Relaxed point defects in CuGa3As2Se2 (P-4m2)

Each is one defect in a periodic cell, named by the atoms that it adds and removes. Nearby atoms may have rearranged, and its site needn't be the most stable one. Unless it was free, the lattice is the bulk crystal's, which may come from another functional.

One Se vacancy (As16Cu8Ga24Se15), relaxed in r2SCAN:
63
Lattice="7.9524 7.9524 0 0 15.9049 0 15.9049 15.9049 11.2825" pbc="T T T"
Cu 3.972 3.979 0.056
Cu 3.982 7.95 0.056
Cu 3.982 11.932 0.056
Cu 3.972 15.902 0.056
Se 1.899 3.927 1.271
Se 6.055 8.002 1.271
Se 6.055 11.879 1.271
Se 1.899 15.954 1.271
Se 1.974 7.926 1.364
Se 1.974 11.956 1.364
Se 5.98 15.878 1.364
Se 5.98 19.908 1.364
Ga 5.987 6.014 2.793
Ga 5.985 9.941 2.774
Ga 9.921 9.941 2.774
Ga 5.987 13.867 2.793
Ga 9.92 13.867 2.793
Ga 5.968 17.893 2.807
Ga 9.938 17.893 2.807
Ga 9.92 21.919 2.793
As 7.953 9.941 4.232
As 7.953 13.882 4.249
As 11.929 13.917 4.229
As 7.953 17.893 4.229
As 11.942 17.893 4.205
As 7.953 21.904 4.249
As 11.929 21.869 4.229
As 11.916 25.845 4.205
Ga 11.948 15.929 5.681
Ga 15.906 15.931 5.708
Ga 11.948 19.857 5.681
Ga 15.906 19.855 5.708
Ga 15.906 23.848 5.652
Ga 11.911 23.882 5.681
Ga 11.911 27.809 5.681
Ga 15.906 27.843 5.652
As 13.921 23.85 7.095
As 17.891 23.85 7.095
As 13.921 27.841 7.095
As 17.891 27.841 7.095
As 13.933 16.001 7.163
As 13.933 19.785 7.163
As 17.878 19.785 7.163
As 17.878 31.906 7.163
Ga 13.915 13.957 8.476
Ga 13.915 21.829 8.476
Ga 17.897 21.829 8.476
Ga 13.904 25.845 8.51
Ga 17.907 25.845 8.51
Ga 17.897 29.862 8.476
Ga 14.148 17.893 8.849
Ga 17.663 17.893 8.849
Se 15.906 21.651 9.941
Se 19.882 21.869 9.945
Se 19.882 29.822 9.945
Se 15.906 30.04 9.941
Se 15.906 25.845 9.973
Se 19.872 25.845 10.003
Se 19.892 33.798 10.003
Cu 15.906 16.66 10.531
Cu 15.906 19.126 10.531
Cu 15.906 23.757 11.249
Cu 15.906 27.933 11.249
